Relaxed structures: P4/nmm Ba2OTe(001) on Fm-3m GeTe(110)

6 cells of Ba2OTe(001) on 6 of GeTe(110), with [100] along [1-1-1]; the film is strained by +2.1% and −3.7% in the plane and +0.7% along its normal. The learned potential PET-MAD placed the film on the substrate, for up to three pairs of terminations. DFT then relaxed up to 6 Å on each side of the interface, with the rest of the substrate held and the rest of the film rigid, and the same atoms of each slab alone.

The interface (48 Ba, 66 Ge, 24 O and 90 Te atoms), relaxed in r2SCAN+rVV10:
228
Lattice="8.4071 5.9447 0 -8.4071 11.8895 0 0 0 56" pbc="T T F"
Te 0.003 2.885 7.526
Te -4.201 8.83 7.526
Te 0.002 8.83 7.526
Te 4.206 8.83 7.526
Te -4.201 14.774 7.526
Te 0.003 14.774 7.526
Ge 0.003 0.172 7.819
Ge -4.2 6.117 7.819
Ge 0.003 6.117 7.819
Ge 4.207 6.117 7.819
Ge -4.2 12.061 7.819
Ge 0.003 12.061 7.819
Ge -2.098 3.04 9.413
Ge 2.106 3.04 9.413
Ge -6.302 8.985 9.413
Ge -2.098 8.985 9.413
Ge 2.105 8.985 9.413
Ge -2.098 14.929 9.413
Te -2.099 5.878 9.656
Te 2.105 5.878 9.656
Te 6.308 5.878 9.656
Te -6.303 11.822 9.656
Te -2.099 11.822 9.656
Te 2.105 11.822 9.656
Ge 0.002 0.193 11.939
Te 0 2.919 11.857
Ge -4.202 6.138 11.939
Ge 0.002 6.138 11.939
Ge 4.205 6.138 11.939
Te -4.204 8.864 11.857
Te 0 8.864 11.857
Te 4.203 8.864 11.857
Ge -4.202 12.082 11.939
Ge 0.002 12.082 11.939
Te -4.204 14.808 11.857
Te 0 14.808 11.857
Ge -2.102 2.972 13.892
Ge 2.102 2.972 13.892
Te -2.102 5.945 13.892
Te 2.102 5.945 13.892
Te 6.305 5.945 13.892
Ge -6.305 8.917 13.892
Ge -2.102 8.917 13.892
Ge 2.102 8.917 13.892
Te -6.305 11.889 13.892
Te -2.102 11.889 13.892
Te 2.102 11.889 13.892
Ge -2.102 14.862 13.892
Ge 0 0 15.994
Te 0 2.972 15.994
Te 4.204 2.972 15.994
Ge -4.204 5.945 15.994
Ge 0 5.945 15.994
Ge 4.204 5.945 15.994
Te -4.204 8.917 15.994
Te 0 8.917 15.994
Te 4.204 8.917 15.994
Ge -4.204 11.889 15.994
Ge 0 11.889 15.994
Te 0 14.862 15.994
Ge -2.102 2.972 18.096
Ge 2.102 2.972 18.096
Te -2.102 5.945 18.096
Te 2.102 5.945 18.096
Te 6.305 5.945 18.096
Ge -6.305 8.917 18.096
Ge -2.102 8.917 18.096
Ge 2.102 8.917 18.096
Te -6.305 11.889 18.096
Te -2.102 11.889 18.096
Te 2.102 11.889 18.096
Ge -2.102 14.862 18.096
Ge 0 0 20.198
Te 0 2.972 20.198
Te 4.204 2.972 20.198
Ge -4.204 5.945 20.198
Ge 0 5.945 20.198
Ge 4.204 5.945 20.198
Te -4.204 8.917 20.198
Te 0 8.917 20.198
Te 4.204 8.917 20.198
Ge -4.204 11.889 20.198
Ge 0 11.889 20.198
Te 0 14.862 20.198
Ge -2.102 2.972 22.299
Ge 2.102 2.972 22.299
Te -2.102 5.945 22.299
Te 2.102 5.945 22.299
Te 6.305 5.945 22.299
Ge -6.305 8.917 22.299
Ge -2.102 8.917 22.299
Ge 2.102 8.917 22.299
Te -6.305 11.889 22.299
Te -2.102 11.889 22.299
Te 2.102 11.889 22.299
Ge -2.102 14.862 22.299
Ge 4.204 5.724 24.228
Ge -4.189 11.672 24.213
Te 4.21 2.995 24.333
Ge -0.032 5.745 24.294
Te -4.223 8.94 24.325
Te 0.001 8.947 24.329
Ge 0.099 11.699 24.333
Ge 4.196 11.68 24.27
Te -0.012 14.889 24.337
Ge -0.01 17.628 24.263
Te 0.013 3.005 24.357
Te 4.208 8.949 24.375
Te 2.194 5.992 26.547
Te -2.056 5.976 26.596
Te 6.328 5.975 26.643
Ge -2.082 8.816 26.642
Te -6.316 11.927 26.589
Te -2.185 11.924 26.583
Te 2.022 11.915 26.558
Ge 2.037 14.752 26.65
Ge -2.036 2.895 26.684
Ge 2.131 2.911 26.701
Ge 2.07 8.884 26.652
Ge -2.098 14.778 26.719
Ge 0.081 5.767 28.275
Ge -0.079 11.659 28.348
Ge 0.036 17.645 28.446
Te -4.223 8.908 28.486
Te 4.209 9.008 28.477
Ge -4.231 11.625 28.457
Te 4.236 3.004 28.612
Te 0.068 3.052 28.609
Ge 4.189 5.714 28.56
Te -0.072 8.954 28.561
Te -0.009 14.881 28.607
Ge -4.059 5.764 28.807
Te -3.545 5.899 31.615
Ba 1.275 12.443 31.722
Ba -5.716 13.366 31.715
Ba -0.011 5.405 31.79
Ba -2.768 9.453 31.75
Ba -1.458 16.321 31.759
Ba 4.12 8.319 31.859
Te 3.429 4.952 32.149
Te -2.187 12.851 32.128
Te -6.321 9.938 32.177
Te -0.822 1.927 32.266
Te 0.695 8.918 32.313
O 1.382 12.406 34.136
O -0.107 5.434 34.195
O -2.856 9.357 34.188
O -5.67 13.384 34.164
O -1.467 16.301 34.187
O 4.145 8.446 34.287
Ba -2.156 3.931 35.05
Ba 2.043 6.921 35.044
Ba -4.972 7.951 35
Ba -0.763 10.901 34.994
Ba -7.765 11.877 34.987
Ba -3.57 14.846 34.988
Ba 1.341 3.447 35.206
Ba 5.563 6.417 35.225
Ba 2.704 10.394 35.239
Ba -4.268 11.396 35.168
Ba -0.06 14.36 35.207
Ba -1.431 7.441 35.251
O -0.759 1.975 36.025
O 3.445 4.948 36.025
O -3.561 5.938 36.025
O 0.643 8.911 36.025
O -6.363 9.902 36.025
O -2.16 12.874 36.025
Te -0.055 5.443 38.127
Te 4.149 8.416 38.127
Te -2.857 9.406 38.127
Te 1.346 12.379 38.127
Te -5.66 13.37 38.127
Te -1.456 16.342 38.127
Ba -0.758 1.976 38.47
Ba 3.445 4.948 38.47
Ba -3.561 5.939 38.47
Ba 0.643 8.911 38.47
Ba -6.363 9.902 38.47
Ba -2.16 12.875 38.47
Ba -0.061 5.445 41.813
Ba 4.143 8.418 41.813
Ba -2.863 9.409 41.813
Ba 1.34 12.381 41.813
Ba -5.665 13.372 41.813
Ba -1.462 16.344 41.813
Te -0.759 1.977 42.157
Te 3.445 4.949 42.157
Te -3.561 5.94 42.157
Te 0.643 8.912 42.157
Te -6.363 9.903 42.157
Te -2.16 12.875 42.157
O -0.056 5.444 44.259
O 4.147 8.416 44.259
O -2.859 9.407 44.259
O 1.345 12.38 44.259
O -5.661 13.37 44.259
O -1.457 16.343 44.259
Ba -2.161 3.954 45.049
Ba 2.043 6.927 45.049
Ba -4.963 7.917 45.049
Ba -0.76 10.89 45.049
Ba -7.766 11.881 45.049
Ba -3.562 14.853 45.049
Ba 1.343 3.461 45.256
Ba 5.546 6.434 45.256
Ba -1.46 7.425 45.256
Ba 2.744 10.397 45.256
Ba -4.262 11.388 45.256
Ba -0.058 14.36 45.256
O -0.751 1.979 46.066
O 3.452 4.952 46.066
O -3.554 5.942 46.066
O 0.65 8.915 46.066
O -6.356 9.906 46.066
O -2.152 12.878 46.066
Te -0.047 5.446 48.143
Te 4.157 8.419 48.143
Te -2.849 9.41 48.143
Te 1.354 12.382 48.143
Te -5.652 13.373 48.143
Te -1.448 16.345 48.143
Ba -0.75 1.978 48.453
Ba 3.453 4.95 48.453
Ba -3.553 5.941 48.453
Ba 0.651 8.913 48.453
Ba -6.355 9.904 48.453
Ba -2.151 12.876 48.453

The strained slab of P4/nmm Ba2OTe(001) alone (48 Ba, 24 O and 24 Te atoms), relaxed in r2SCAN+rVV10:
96
Lattice="8.4071 5.9447 0 -8.4071 11.8895 0 0 0 30.24" pbc="T T F"
Ba -0.06 5.469 6.807
Ba 4.144 8.439 6.807
Ba -2.861 9.431 6.809
Ba 1.34 12.405 6.807
Ba -5.665 13.395 6.807
Ba -1.46 16.368 6.807
Te -0.758 2.001 7.117
Te 3.445 4.972 7.119
Te -3.561 5.962 7.12
Te 0.645 8.935 7.122
Te -6.36 9.927 7.119
Te -2.158 12.899 7.118
O -0.062 5.467 9.196
O 4.142 8.439 9.197
O -2.861 9.431 9.198
O 1.342 12.406 9.197
O -5.666 13.395 9.195
O -1.459 16.369 9.196
Ba -2.169 3.981 10.008
Ba 2.043 6.954 10.008
Ba -4.965 7.941 10.008
Ba -0.763 10.915 10.007
Ba -7.764 11.908 10.007
Ba -3.57 14.878 10.008
Ba 1.333 3.487 10.213
Ba 5.546 6.453 10.212
Ba -1.46 7.444 10.214
Ba 2.736 10.418 10.213
Ba -4.267 11.406 10.212
Ba -0.065 14.384 10.212
O -0.766 1.996 11.005
O 3.438 4.968 11.005
O -3.568 5.959 11.005
O 0.635 8.931 11.005
O -6.371 9.922 11.005
O -2.167 12.894 11.005
Te -0.062 5.464 13.107
Te 4.141 8.436 13.107
Te -2.865 9.427 13.107
Te 1.339 12.399 13.107
Te -5.667 13.39 13.107
Te -1.464 16.363 13.107
Ba -0.766 1.996 13.45
Ba 3.438 4.969 13.45
Ba -3.568 5.959 13.45
Ba 0.635 8.932 13.45
Ba -6.371 9.923 13.45
Ba -2.167 12.895 13.45
Ba -0.068 5.466 16.793
Ba 4.136 8.438 16.793
Ba -2.87 9.429 16.793
Ba 1.333 12.401 16.793
Ba -5.673 13.392 16.793
Ba -1.469 16.364 16.793
Te -0.766 1.997 17.136
Te 3.438 4.969 17.136
Te -3.568 5.96 17.136
Te 0.635 8.933 17.136
Te -6.371 9.923 17.136
Te -2.167 12.896 17.136
O -0.063 5.465 19.239
O 4.14 8.437 19.239
O -2.866 9.428 19.239
O 1.338 12.4 19.239
O -5.668 13.391 19.239
O -1.465 16.363 19.239
Ba -2.168 3.975 20.029
Ba 2.035 6.947 20.029
Ba -4.971 7.938 20.029
Ba -0.767 10.91 20.029
Ba -7.773 11.901 20.029
Ba -3.57 14.873 20.029
Ba 1.335 3.482 20.236
Ba 5.539 6.454 20.236
Ba -1.467 7.445 20.236
Ba 2.737 10.417 20.236
Ba -4.269 11.408 20.236
Ba -0.066 14.38 20.236
O -0.759 2 21.046
O 3.445 4.972 21.046
O -3.561 5.963 21.046
O 0.643 8.935 21.046
O -6.363 9.926 21.046
O -2.16 12.898 21.046
Te -0.054 5.467 23.123
Te 4.149 8.439 23.123
Te -2.857 9.43 23.123
Te 1.347 12.402 23.123
Te -5.659 13.393 23.123
Te -1.455 16.366 23.123
Ba -0.758 1.998 23.433
Ba 3.446 4.971 23.433
Ba -3.56 5.961 23.433
Ba 0.644 8.934 23.433
Ba -6.362 9.924 23.433
Ba -2.159 12.897 23.433
